Relaxed structures from a DFT study of an adlayer of atomic Si on Si/Ti-terminated C54-TiSi2(131) (axes a < b < c)

They can include metastable forms and reference structures, such as a clean host or a free molecule. Learned potentials proposed many of the starting structures, and made any amorphous part.

A slab (Si49Ti24), relaxed in rev-vdW-DF2 with the first 36 atoms held:
73
Lattice="11.2998 0 0 -0.3276 9.7828 0 0 0 25" pbc="T T F"
Ti 2.534 0.134 6.02
Si -0.004 1.211 6
Si 8.731 2.317 6.04
Ti 6.192 3.394 6.02
Si 3.653 4.472 6
Si 1.088 5.578 6.04
Ti 9.849 6.655 6.02
Si 7.311 7.733 6
Si 4.746 8.839 6.04
Si 6.667 0.95 6.575
Si 4.103 2.057 6.615
Ti 1.564 3.134 6.596
Si 10.325 4.211 6.575
Si 7.76 5.317 6.615
Ti 5.221 6.395 6.596
Si 2.682 7.472 6.575
Si 0.117 8.578 6.615
Ti 8.879 9.656 6.596
Si 4.083 0.167 8.302
Si 1.518 1.274 8.342
Ti 10.279 2.351 8.322
Si 7.74 3.428 8.302
Si 5.175 4.535 8.342
Ti 2.636 5.612 8.322
Si 0.098 6.689 8.302
Si 8.832 7.796 8.342
Ti 6.294 8.873 8.322
Si 8.189 1.013 8.918
Ti 5.651 2.09 8.898
Si 3.112 3.168 8.878
Si 0.547 4.274 8.918
Ti 9.308 5.351 8.898
Si 6.769 6.428 8.878
Si 4.204 7.535 8.918
Ti 1.666 8.612 8.898
Si 10.427 9.69 8.878
Si 0.514 2.387 10.623
Si 4.187 5.63 10.613
Si 1.648 6.741 10.613
Si 7.817 8.912 10.606
Si 5.587 0.267 10.693
Ti 3.046 1.33 10.675
Si 9.258 3.53 10.692
Ti 6.707 4.588 10.684
Ti 10.359 7.846 10.667
Ti 9.721 1.048 11.201
Si 7.225 2.15 11.181
Ti 2.087 4.293 11.23
Si 10.885 5.418 11.215
Ti 5.737 7.565 11.223
Si 3.238 8.667 11.18
Si 4.61 3.251 11.29
Si 8.266 6.523 11.298
Si 0.624 9.774 11.29
Si 0.758 7.743 12.839
Ti 7.125 0.284 12.883
Si 4.664 1.275 12.942
Ti 10.793 3.551 12.91
Si 8.35 4.57 12.95
Ti 3.173 6.776 12.857
Si 2.004 2.451 12.997
Si 5.651 5.712 12.964
Si 9.263 9.011 12.969
Si 11.249 1.09 13.49
Si 8.717 2.13 13.503
Ti 6.212 3.257 13.461
Si 3.617 4.309 13.506
Ti 9.887 6.614 13.493
Si 7.251 7.59 13.492
Si 4.718 8.654 13.518
Ti 2.167 9.741 13.474
Si 1.117 5.38 13.567
Si -0.202 8.786 14.773

A slab (Si49Ti24), relaxed in rev-vdW-DF2 with the first 36 atoms held:
73
Lattice="11.2998 0 0 -0.3276 9.7828 0 0 0 25" pbc="T T F"
Ti 2.534 0.134 6.02
Si -0.004 1.211 6
Si 8.731 2.317 6.04
Ti 6.192 3.394 6.02
Si 3.653 4.472 6
Si 1.088 5.578 6.04
Ti 9.849 6.655 6.02
Si 7.311 7.733 6
Si 4.746 8.839 6.04
Si 6.667 0.95 6.575
Si 4.103 2.057 6.615
Ti 1.564 3.134 6.596
Si 10.325 4.211 6.575
Si 7.76 5.317 6.615
Ti 5.221 6.395 6.596
Si 2.682 7.472 6.575
Si 0.117 8.578 6.615
Ti 8.879 9.656 6.596
Si 4.083 0.167 8.302
Si 1.518 1.274 8.342
Ti 10.279 2.351 8.322
Si 7.74 3.428 8.302
Si 5.175 4.535 8.342
Ti 2.636 5.612 8.322
Si 0.098 6.689 8.302
Si 8.832 7.796 8.342
Ti 6.294 8.873 8.322
Si 8.189 1.013 8.918
Ti 5.651 2.09 8.898
Si 3.112 3.168 8.878
Si 0.547 4.274 8.918
Ti 9.308 5.351 8.898
Si 6.769 6.428 8.878
Si 4.204 7.535 8.918
Ti 1.666 8.612 8.898
Si 10.427 9.69 8.878
Si 5.645 0.208 10.626
Ti 3.027 1.325 10.642
Si 0.517 2.396 10.632
Si 4.166 5.683 10.62
Si 7.834 8.906 10.648
Si 9.252 3.518 10.689
Ti 6.713 4.577 10.66
Si 1.606 6.793 10.699
Ti 10.359 7.853 10.693
Ti 9.741 1.042 11.2
Si 7.225 2.142 11.195
Si 4.589 3.319 11.248
Ti 2.087 4.322 11.202
Si 10.88 5.409 11.189
Si 3.249 8.67 11.214
Si 0.952 0.003 11.311
Si 8.263 6.504 11.284
Ti 5.746 7.557 11.257
Si 4.632 1.33 12.572
Ti 7.094 0.285 12.946
Ti 10.783 3.538 12.894
Si 8.303 4.524 12.946
Ti 3.159 6.795 12.911
Si 1.957 2.484 12.975
Si 5.634 5.651 12.962
Si 0.702 7.828 12.953
Si 9.279 9.01 12.997
Ti 2.62 0.041 13.496
Si -0.03 1.047 13.507
Si 8.759 2.087 13.507
Ti 6.175 3.15 13.494
Si 3.59 4.295 13.534
Si 1.089 5.383 13.515
Ti 9.856 6.523 13.456
Si 7.304 7.525 13.475
Si 4.809 8.518 13.708
Si 4.957 0.902 14.786

A slab (Si51Ti24), relaxed in rev-vdW-DF2 with the first 36 atoms held:
75
Lattice="11.2998 0 0 -0.3276 9.7828 0 0 0 25" pbc="T T F"
Ti 2.534 0.134 6.02
Si -0.004 1.211 6
Si 8.731 2.317 6.04
Ti 6.192 3.394 6.02
Si 3.653 4.472 6
Si 1.088 5.578 6.04
Ti 9.849 6.655 6.02
Si 7.311 7.733 6
Si 4.746 8.839 6.04
Si 6.667 0.95 6.575
Si 4.103 2.057 6.615
Ti 1.564 3.134 6.596
Si 10.325 4.211 6.575
Si 7.76 5.317 6.615
Ti 5.221 6.395 6.596
Si 2.682 7.472 6.575
Si 0.117 8.578 6.615
Ti 8.879 9.656 6.596
Si 4.083 0.167 8.302
Si 1.518 1.274 8.342
Ti 10.279 2.351 8.322
Si 7.74 3.428 8.302
Si 5.175 4.535 8.342
Ti 2.636 5.612 8.322
Si 0.098 6.689 8.302
Si 8.832 7.796 8.342
Ti 6.294 8.873 8.322
Si 8.189 1.013 8.918
Ti 5.651 2.09 8.898
Si 3.112 3.168 8.878
Si 0.547 4.274 8.918
Ti 9.308 5.351 8.898
Si 6.769 6.428 8.878
Si 4.204 7.535 8.918
Ti 1.666 8.612 8.898
Si 10.427 9.69 8.878
Si 5.613 0.235 10.633
Si 0.514 2.364 10.592
Si 9.271 3.495 10.633
Si 4.171 5.625 10.591
Si 1.628 6.756 10.633
Si 7.829 8.886 10.591
Ti 3.047 1.32 10.664
Ti 6.704 4.581 10.664
Ti 10.362 7.842 10.664
Ti 9.707 1.038 11.239
Si 7.215 2.155 11.213
Ti 2.065 4.299 11.239
Si 10.872 5.416 11.213
Ti 5.722 7.56 11.239
Si 3.23 8.677 11.214
Si 4.61 3.236 11.307
Si 8.267 6.496 11.307
Si 0.625 9.757 11.308
Ti 7.146 0.249 12.862
Si 4.741 1.232 12.908
Ti 10.803 3.51 12.863
Si 8.399 4.493 12.909
Ti 3.161 6.771 12.862
Si 0.757 7.754 12.909
Si 1.976 2.444 12.985
Si 5.633 5.705 12.984
Si 9.29 8.965 12.985
Ti 2.514 0.04 13.53
Si 11.217 1.079 13.517
Ti 6.17 3.301 13.53
Si 3.575 4.341 13.517
Ti 9.829 6.562 13.53
Si 7.232 7.6 13.515
Si 8.687 2.136 13.562
Si 1.045 5.397 13.562
Si 4.702 8.658 13.562
Si 3.75 2.265 14.831
Si 7.407 5.525 14.831
Si -0.236 8.786 14.831

A slab (Si51Ti24), relaxed in rev-vdW-DF2 with the first 36 atoms held:
75
Lattice="11.2998 0 0 -0.3276 9.7828 0 0 0 25" pbc="T T F"
Ti 2.534 0.134 6.02
Si -0.004 1.211 6
Si 8.731 2.317 6.04
Ti 6.192 3.394 6.02
Si 3.653 4.472 6
Si 1.088 5.578 6.04
Ti 9.849 6.655 6.02
Si 7.311 7.733 6
Si 4.746 8.839 6.04
Si 6.667 0.95 6.575
Si 4.103 2.057 6.615
Ti 1.564 3.134 6.596
Si 10.325 4.211 6.575
Si 7.76 5.317 6.615
Ti 5.221 6.395 6.596
Si 2.682 7.472 6.575
Si 0.117 8.578 6.615
Ti 8.879 9.656 6.596
Si 4.083 0.167 8.302
Si 1.518 1.274 8.342
Ti 10.279 2.351 8.322
Si 7.74 3.428 8.302
Si 5.175 4.535 8.342
Ti 2.636 5.612 8.322
Si 0.098 6.689 8.302
Si 8.832 7.796 8.342
Ti 6.294 8.873 8.322
Si 8.189 1.013 8.918
Ti 5.651 2.09 8.898
Si 3.112 3.168 8.878
Si 0.547 4.274 8.918
Ti 9.308 5.351 8.898
Si 6.769 6.428 8.878
Si 4.204 7.535 8.918
Ti 1.666 8.612 8.898
Si 10.427 9.69 8.878
Ti 3.037 1.325 10.639
Si 0.527 2.369 10.614
Si 9.275 3.487 10.63
Si 4.163 5.664 10.588
Si 1.623 6.757 10.633
Si 7.821 8.9 10.616
Si 5.619 0.226 10.658
Ti 6.711 4.571 10.653
Ti 10.357 7.848 10.674
Ti 9.729 1.034 11.226
Si 7.208 2.154 11.241
Ti 2.073 4.311 11.232
Si 10.871 5.412 11.21
Si 3.234 8.675 11.223
Si 4.588 3.311 11.253
Si 8.264 6.49 11.311
Ti 5.729 7.558 11.255
Si 0.632 9.759 11.313
Si 4.591 1.349 12.632
Ti 10.804 3.51 12.871
Si 8.388 4.474 12.904
Ti 3.162 6.762 12.864
Si 0.742 7.739 12.886
Ti 7.09 0.276 12.959
Si 1.988 2.454 13
Si 5.593 5.662 12.978
Si 9.278 8.991 13.02
Si 11.255 1.077 13.52
Ti 9.822 6.558 13.518
Si 7.272 7.549 13.464
Si 8.742 2.103 13.556
Ti 6.197 3.245 13.566
Si 3.548 4.306 13.554
Si 1.07 5.384 13.573
Ti 2.211 9.761 13.563
Si 4.748 8.529 13.685
Si 5.002 0.868 14.82
Si 7.364 5.498 14.819
Si -0.181 8.793 14.832

A slab (Si52Ti24), relaxed in rev-vdW-DF2 with the first 36 atoms held:
76
Lattice="11.2998 0 0 -0.3276 9.7828 0 0 0 25" pbc="T T F"
Ti 2.534 0.134 6.02
Si -0.004 1.211 6
Si 8.731 2.317 6.04
Ti 6.192 3.394 6.02
Si 3.653 4.472 6
Si 1.088 5.578 6.04
Ti 9.849 6.655 6.02
Si 7.311 7.733 6
Si 4.746 8.839 6.04
Si 6.667 0.95 6.575
Si 4.103 2.057 6.615
Ti 1.564 3.134 6.596
Si 10.325 4.211 6.575
Si 7.76 5.317 6.615
Ti 5.221 6.395 6.596
Si 2.682 7.472 6.575
Si 0.117 8.578 6.615
Ti 8.879 9.656 6.596
Si 4.083 0.167 8.302
Si 1.518 1.274 8.342
Ti 10.279 2.351 8.322
Si 7.74 3.428 8.302
Si 5.175 4.535 8.342
Ti 2.636 5.612 8.322
Si 0.098 6.689 8.302
Si 8.832 7.796 8.342
Ti 6.294 8.873 8.322
Si 8.189 1.013 8.918
Ti 5.651 2.09 8.898
Si 3.112 3.168 8.878
Si 0.547 4.274 8.918
Ti 9.308 5.351 8.898
Si 6.769 6.428 8.878
Si 4.204 7.535 8.918
Ti 1.666 8.612 8.898
Si 10.427 9.69 8.878
Si 5.621 0.237 10.636
Si 0.507 2.395 10.593
Si 9.26 3.497 10.637
Si 4.165 5.633 10.611
Si 1.647 6.734 10.627
Ti 10.355 7.835 10.64
Si 7.828 8.889 10.576
Ti 3.052 1.315 10.665
Ti 6.706 4.587 10.666
Si 7.214 2.159 11.213
Si 10.868 5.401 11.203
Ti 5.735 7.559 11.226
Si 3.237 8.676 11.212
Si 0.936 0.031 11.256
Ti 9.713 1.042 11.251
Si 4.613 3.232 11.314
Ti 2.068 4.295 11.272
Si 8.274 6.5 11.305
Si 0.659 7.823 12.637
Ti 7.155 0.254 12.863
Si 4.742 1.225 12.92
Ti 10.798 3.513 12.873
Si 8.399 4.503 12.91
Ti 3.132 6.803 12.929
Si 9.243 8.919 12.913
Si 1.967 2.432 13.014
Si 5.642 5.728 13.002
Si 11.233 1.097 13.494
Ti 6.172 3.309 13.523
Si 3.64 4.304 13.477
Si 7.221 7.611 13.54
Si 4.761 8.644 13.548
Ti 2.208 9.766 13.527
Si 8.686 2.149 13.572
Ti 9.857 6.547 13.562
Si 1.03 5.319 13.66
Si 3.717 2.243 14.841
Si 7.449 5.543 14.845
Si 1.363 7.426 14.87
Si 10.786 8.917 14.926

A slab (Si52Ti24), relaxed in rev-vdW-DF2 with the first 36 atoms held:
76
Lattice="11.2998 0 0 -0.3276 9.7828 0 0 0 25" pbc="T T F"
Ti 2.534 0.134 6.02
Si -0.004 1.211 6
Si 8.731 2.317 6.04
Ti 6.192 3.394 6.02
Si 3.653 4.472 6
Si 1.088 5.578 6.04
Ti 9.849 6.655 6.02
Si 7.311 7.733 6
Si 4.746 8.839 6.04
Si 6.667 0.95 6.575
Si 4.103 2.057 6.615
Ti 1.564 3.134 6.596
Si 10.325 4.211 6.575
Si 7.76 5.317 6.615
Ti 5.221 6.395 6.596
Si 2.682 7.472 6.575
Si 0.117 8.578 6.615
Ti 8.879 9.656 6.596
Si 4.083 0.167 8.302
Si 1.518 1.274 8.342
Ti 10.279 2.351 8.322
Si 7.74 3.428 8.302
Si 5.175 4.535 8.342
Ti 2.636 5.612 8.322
Si 0.098 6.689 8.302
Si 8.832 7.796 8.342
Ti 6.294 8.873 8.322
Si 8.189 1.013 8.918
Ti 5.651 2.09 8.898
Si 3.112 3.168 8.878
Si 0.547 4.274 8.918
Ti 9.308 5.351 8.898
Si 6.769 6.428 8.878
Si 4.204 7.535 8.918
Ti 1.666 8.612 8.898
Si 10.427 9.69 8.878
Si 5.611 0.23 10.637
Si 0.518 2.364 10.577
Si 9.264 3.489 10.617
Ti 6.702 4.58 10.642
Si 4.168 5.622 10.593
Si 1.627 6.752 10.633
Si 7.829 8.89 10.595
Ti 3.058 1.312 10.656
Ti 10.363 7.835 10.653
Si 7.213 2.153 11.211
Si 10.856 5.415 11.216
Ti 5.726 7.558 11.241
Si 3.227 8.665 11.219
Ti 9.704 1.037 11.26
Si 4.615 3.236 11.306
Ti 2.064 4.3 11.259
Si 8.257 6.501 11.281
Si 0.632 9.749 11.309
Si 8.386 4.517 12.845
Ti 7.145 0.25 12.865
Si 4.747 1.229 12.907
Ti 10.82 3.475 12.858
Ti 3.151 6.755 12.874
Si 0.737 7.745 12.907
Si 2.014 2.425 12.97
Si 5.629 5.694 12.96
Si 9.282 8.978 12.983
Ti 2.509 0.026 13.541
Si -0.021 1.029 13.453
Ti 6.187 3.302 13.54
Si 3.605 4.324 13.516
Si 8.649 2.183 13.562
Si 1.072 5.395 13.614
Ti 9.796 6.6 13.589
Si 7.184 7.61 13.564
Si 4.699 8.647 13.565
Si 3.761 2.253 14.84
Si 7.4 5.499 14.822
Si -0.225 8.791 14.841
Si 10.541 4.668 15.025

A slab (Si52Ti24), relaxed in rev-vdW-DF2 with the first 36 atoms held:
76
Lattice="11.2998 0 0 -0.3276 9.7828 0 0 0 25" pbc="T T F"
Ti 2.534 0.134 6.02
Si -0.004 1.211 6
Si 8.731 2.317 6.04
Ti 6.192 3.394 6.02
Si 3.653 4.472 6
Si 1.088 5.578 6.04
Ti 9.849 6.655 6.02
Si 7.311 7.733 6
Si 4.746 8.839 6.04
Si 6.667 0.95 6.575
Si 4.103 2.057 6.615
Ti 1.564 3.134 6.596
Si 10.325 4.211 6.575
Si 7.76 5.317 6.615
Ti 5.221 6.395 6.596
Si 2.682 7.472 6.575
Si 0.117 8.578 6.615
Ti 8.879 9.656 6.596
Si 4.083 0.167 8.302
Si 1.518 1.274 8.342
Ti 10.279 2.351 8.322
Si 7.74 3.428 8.302
Si 5.175 4.535 8.342
Ti 2.636 5.612 8.322
Si 0.098 6.689 8.302
Si 8.832 7.796 8.342
Ti 6.294 8.873 8.322
Si 8.189 1.013 8.918
Ti 5.651 2.09 8.898
Si 3.112 3.168 8.878
Si 0.547 4.274 8.918
Ti 9.308 5.351 8.898
Si 6.769 6.428 8.878
Si 4.204 7.535 8.918
Ti 1.666 8.612 8.898
Si 10.427 9.69 8.878
Si 5.62 0.229 10.635
Si 0.528 2.379 10.596
Si 9.265 3.514 10.632
Si 4.165 5.632 10.595
Si 1.618 6.765 10.642
Ti 10.368 7.833 10.646
Si 7.831 8.894 10.588
Ti 3.057 1.318 10.664
Ti 6.696 4.577 10.673
Ti 9.718 1.084 11.179
Si 7.219 2.123 11.198
Si 10.863 5.421 11.217
Si 3.233 8.672 11.216
Si 4.605 3.239 11.301
Ti 2.055 4.312 11.252
Si 8.268 6.499 11.298
Ti 5.721 7.561 11.277
Si 0.644 9.75 11.269
Si 9.401 9.005 12.77
Ti 7.19 0.207 12.945
Si 4.743 1.231 12.908
Ti 10.792 3.519 12.863
Si 8.377 4.495 12.9
Ti 3.128 6.768 12.875
Si 0.718 7.766 12.933
Si 1.976 2.447 12.975
Si 5.565 5.652 12.995
Ti 2.528 0.051 13.513
Si 11.223 1.107 13.475
Si 8.688 2.16 13.531
Ti 6.159 3.268 13.52
Ti 9.77 6.593 13.536
Si 7.216 7.428 13.467
Si 3.529 4.343 13.556
Si 1.01 5.409 13.582
Si 4.629 8.677 13.565
Si 3.752 2.262 14.836
Si 7.335 5.367 14.85
Si -0.297 8.861 14.871
Si 8.417 8.921 14.963

A slab (Si52Ti24), relaxed in rev-vdW-DF2 with the first 36 atoms held:
76
Lattice="11.2998 0 0 -0.3276 9.7828 0 0 0 25" pbc="T T F"
Ti 2.534 0.134 6.02
Si -0.004 1.211 6
Si 8.731 2.317 6.04
Ti 6.192 3.394 6.02
Si 3.653 4.472 6
Si 1.088 5.578 6.04
Ti 9.849 6.655 6.02
Si 7.311 7.733 6
Si 4.746 8.839 6.04
Si 6.667 0.95 6.575
Si 4.103 2.057 6.615
Ti 1.564 3.134 6.596
Si 10.325 4.211 6.575
Si 7.76 5.317 6.615
Ti 5.221 6.395 6.596
Si 2.682 7.472 6.575
Si 0.117 8.578 6.615
Ti 8.879 9.656 6.596
Si 4.083 0.167 8.302
Si 1.518 1.274 8.342
Ti 10.279 2.351 8.322
Si 7.74 3.428 8.302
Si 5.175 4.535 8.342
Ti 2.636 5.612 8.322
Si 0.098 6.689 8.302
Si 8.832 7.796 8.342
Ti 6.294 8.873 8.322
Si 8.189 1.013 8.918
Ti 5.651 2.09 8.898
Si 3.112 3.168 8.878
Si 0.547 4.274 8.918
Ti 9.308 5.351 8.898
Si 6.769 6.428 8.878
Si 4.204 7.535 8.918
Ti 1.666 8.612 8.898
Si 10.427 9.69 8.878
Si 5.629 0.215 10.638
Ti 3.048 1.304 10.631
Si 0.511 2.402 10.59
Si 9.263 3.49 10.63
Si 4.155 5.662 10.607
Si 1.614 6.741 10.64
Si 7.816 8.913 10.609
Ti 6.708 4.577 10.661
Ti 10.36 7.848 10.665
Ti 9.721 1.055 11.217
Si 7.217 2.143 11.21
Si 4.593 3.282 11.239
Si 10.835 5.399 11.158
Ti 5.727 7.564 11.232
Si 3.235 8.647 11.231
Si 0.621 9.781 11.227
Si 8.256 6.508 11.292
Ti 2.069 4.311 11.393
Si 4.622 1.304 12.609
Si 1.866 2.212 12.885
Ti 10.825 3.507 12.89
Si 8.401 4.5 12.887
Ti 3.139 6.75 12.902
Si 0.683 7.9 12.852
Ti 7.082 0.287 12.956
Si 5.682 5.752 13.01
Si 9.267 9.019 12.968
Si 0.794 5.634 13.438
Si 8.733 2.132 13.546
Ti 6.24 3.225 13.516
Si 3.913 4.267 13.476
Ti 9.748 6.623 13.523
Si 7.256 7.6 13.479
Si 11.125 1.074 13.592
Ti 2.26 9.723 13.6
Si 4.784 8.484 13.735
Si 1.895 3.916 14.607
Si 4.96 0.89 14.819
Si 7.448 5.534 14.833
Si -0.207 8.808 14.871

A slab (Si54Ti24), relaxed in rev-vdW-DF2 with the first 36 atoms held:
78
Lattice="11.2998 0 0 -0.3276 9.7828 0 0 0 25" pbc="T T F"
Ti 2.534 0.134 6.02
Si -0.004 1.211 6
Si 8.731 2.317 6.04
Ti 6.192 3.394 6.02
Si 3.653 4.472 6
Si 1.088 5.578 6.04
Ti 9.849 6.655 6.02
Si 7.311 7.733 6
Si 4.746 8.839 6.04
Si 6.667 0.95 6.575
Si 4.103 2.057 6.615
Ti 1.564 3.134 6.596
Si 10.325 4.211 6.575
Si 7.76 5.317 6.615
Ti 5.221 6.395 6.596
Si 2.682 7.472 6.575
Si 0.117 8.578 6.615
Ti 8.879 9.656 6.596
Si 4.083 0.167 8.302
Si 1.518 1.274 8.342
Ti 10.279 2.351 8.322
Si 7.74 3.428 8.302
Si 5.175 4.535 8.342
Ti 2.636 5.612 8.322
Si 0.098 6.689 8.302
Si 8.832 7.796 8.342
Ti 6.294 8.873 8.322
Si 8.189 1.013 8.918
Ti 5.651 2.09 8.898
Si 3.112 3.168 8.878
Si 0.547 4.274 8.918
Ti 9.308 5.351 8.898
Si 6.769 6.428 8.878
Si 4.204 7.535 8.918
Ti 1.666 8.612 8.898
Si 10.427 9.69 8.878
Si 5.618 0.231 10.646
Si 0.501 2.397 10.608
Si 9.261 3.479 10.634
Si 4.192 5.617 10.577
Si 1.628 6.742 10.586
Ti 10.367 7.844 10.64
Si 7.831 8.885 10.595
Ti 3.052 1.33 10.674
Ti 6.724 4.576 10.658
Si 7.22 2.139 11.22
Ti 2.088 4.298 11.244
Si 10.816 5.396 11.158
Si 3.213 8.687 11.219
Si 0.938 0.009 11.254
Ti 9.712 1.03 11.252
Si 4.64 3.223 11.289
Si 8.269 6.507 11.3
Ti 5.727 7.559 11.255
Ti 3.177 6.759 12.824
Si 0.699 7.864 12.793
Ti 7.144 0.232 12.875
Si 4.737 1.197 12.902
Ti 10.814 3.54 12.945
Si 8.39 4.512 12.89
Si 1.988 2.472 13.018
Si 5.688 5.673 12.952
Si 9.29 8.962 12.972
Si 1.026 5.546 13.275
Si 11.22 1.082 13.533
Ti 6.173 3.277 13.542
Si 7.25 7.595 13.539
Ti 2.502 0.057 13.579
Si 8.666 2.144 13.557
Si 3.664 4.32 13.576
Ti 9.85 6.567 13.583
Si 4.732 8.63 13.629
Si -0.21 8.772 14.843
Si 3.816 2.221 14.863
Si 7.439 5.529 14.85
Si 0.051 4.804 15.231
Si 2.909 7.969 15.157
Si 2.416 5.637 15.292

A slab (Si54Ti24), relaxed in rev-vdW-DF2 with the first 36 atoms held:
78
Lattice="11.2998 0 0 -0.3276 9.7828 0 0 0 25" pbc="T T F"
Ti 2.534 0.134 6.02
Si -0.004 1.211 6
Si 8.731 2.317 6.04
Ti 6.192 3.394 6.02
Si 3.653 4.472 6
Si 1.088 5.578 6.04
Ti 9.849 6.655 6.02
Si 7.311 7.733 6
Si 4.746 8.839 6.04
Si 6.667 0.95 6.575
Si 4.103 2.057 6.615
Ti 1.564 3.134 6.596
Si 10.325 4.211 6.575
Si 7.76 5.317 6.615
Ti 5.221 6.395 6.596
Si 2.682 7.472 6.575
Si 0.117 8.578 6.615
Ti 8.879 9.656 6.596
Si 4.083 0.167 8.302
Si 1.518 1.274 8.342
Ti 10.279 2.351 8.322
Si 7.74 3.428 8.302
Si 5.175 4.535 8.342
Ti 2.636 5.612 8.322
Si 0.098 6.689 8.302
Si 8.832 7.796 8.342
Ti 6.294 8.873 8.322
Si 8.189 1.013 8.918
Ti 5.651 2.09 8.898
Si 3.112 3.168 8.878
Si 0.547 4.274 8.918
Ti 9.308 5.351 8.898
Si 6.769 6.428 8.878
Si 4.204 7.535 8.918
Ti 1.666 8.612 8.898
Si 10.427 9.69 8.878
Si 5.611 0.203 10.588
Ti 3.044 1.326 10.64
Si 0.513 2.409 10.625
Ti 6.725 4.571 10.65
Si 4.181 5.628 10.607
Si 1.609 6.73 10.602
Si 7.842 8.885 10.58
Si 9.244 3.523 10.709
Ti 10.363 7.841 10.668
Ti 9.719 1.052 11.238
Si 7.208 2.13 11.186
Si 4.626 3.243 11.227
Si 10.855 5.4 11.207
Si 3.178 8.658 11.152
Si 0.938 0.019 11.281
Ti 2.074 4.329 11.348
Si 8.289 6.482 11.255
Ti 5.758 7.536 11.275
Ti 7.128 0.219 12.829
Si 4.66 1.267 12.755
Si 0.743 7.801 12.809
Ti 10.782 3.551 12.937
Ti 3.151 6.769 12.859
Si 1.989 2.473 13.047
Si 8.306 4.555 13.003
Si 5.779 5.64 12.956
Si 9.295 8.976 12.953
Si 4.671 8.729 13.332
Si 11.247 1.083 13.512
Ti 6.145 3.173 13.493
Ti 9.884 6.597 13.477
Ti 2.524 0.038 13.573
Si 8.662 2.119 13.581
Si 3.744 4.316 13.626
Si 7.363 7.532 13.614
Si 0.993 5.515 13.671
Si 3.872 2.159 14.846
Si -0.187 8.783 14.8
Si 6.902 1.372 15.183
Si 3.415 8.109 15.242
Si 2.787 5.786 15.308
Si 6.123 8.8 15.304

A slab (Si54Ti24), relaxed in rev-vdW-DF2 with the first 36 atoms held:
78
Lattice="11.2998 0 0 -0.3276 9.7828 0 0 0 25" pbc="T T F"
Ti 2.534 0.134 6.02
Si -0.004 1.211 6
Si 8.731 2.317 6.04
Ti 6.192 3.394 6.02
Si 3.653 4.472 6
Si 1.088 5.578 6.04
Ti 9.849 6.655 6.02
Si 7.311 7.733 6
Si 4.746 8.839 6.04
Si 6.667 0.95 6.575
Si 4.103 2.057 6.615
Ti 1.564 3.134 6.596
Si 10.325 4.211 6.575
Si 7.76 5.317 6.615
Ti 5.221 6.395 6.596
Si 2.682 7.472 6.575
Si 0.117 8.578 6.615
Ti 8.879 9.656 6.596
Si 4.083 0.167 8.302
Si 1.518 1.274 8.342
Ti 10.279 2.351 8.322
Si 7.74 3.428 8.302
Si 5.175 4.535 8.342
Ti 2.636 5.612 8.322
Si 0.098 6.689 8.302
Si 8.832 7.796 8.342
Ti 6.294 8.873 8.322
Si 8.189 1.013 8.918
Ti 5.651 2.09 8.898
Si 3.112 3.168 8.878
Si 0.547 4.274 8.918
Ti 9.308 5.351 8.898
Si 6.769 6.428 8.878
Si 4.204 7.535 8.918
Ti 1.666 8.612 8.898
Si 10.427 9.69 8.878
Si 5.572 0.213 10.603
Si 0.513 2.372 10.613
Si 9.266 3.481 10.632
Si 4.188 5.655 10.609
Si 1.624 6.748 10.632
Ti 10.377 7.814 10.643
Si 7.826 8.88 10.577
Ti 3.043 1.322 10.657
Ti 6.707 4.588 10.657
Si 7.15 2.13 11.131
Ti 9.721 1.028 11.229
Ti 2.089 4.308 11.233
Si 10.888 5.373 11.223
Si 3.19 8.667 11.195
Si 4.592 3.27 11.282
Si 8.29 6.495 11.252
Si 0.626 9.743 11.274
Ti 5.713 7.596 11.351
Ti 7.117 0.229 12.84
Si 4.694 1.264 12.814
Si 8.339 4.558 12.833
Ti 3.178 6.784 12.879
Si 0.763 7.742 12.886
Si 9.374 8.926 12.911
Si 1.986 2.453 12.978
Ti 10.768 3.495 12.989
Si 5.665 5.721 13.051
Si 8.608 2.224 13.299
Ti 2.495 0.035 13.516
Si -0.026 1.024 13.545
Si 3.575 4.342 13.532
Ti 9.844 6.542 13.525
Ti 6.16 3.282 13.566
Si 1.075 5.396 13.569
Si 7.368 7.582 13.582
Si 4.612 8.779 13.673
Si 3.787 2.249 14.819
Si 7.516 5.484 14.879
Si -0.185 8.773 14.852
Si 7.45 1.543 15.23
Si 9.938 2.318 15.291
Si 6.41 9.029 15.301
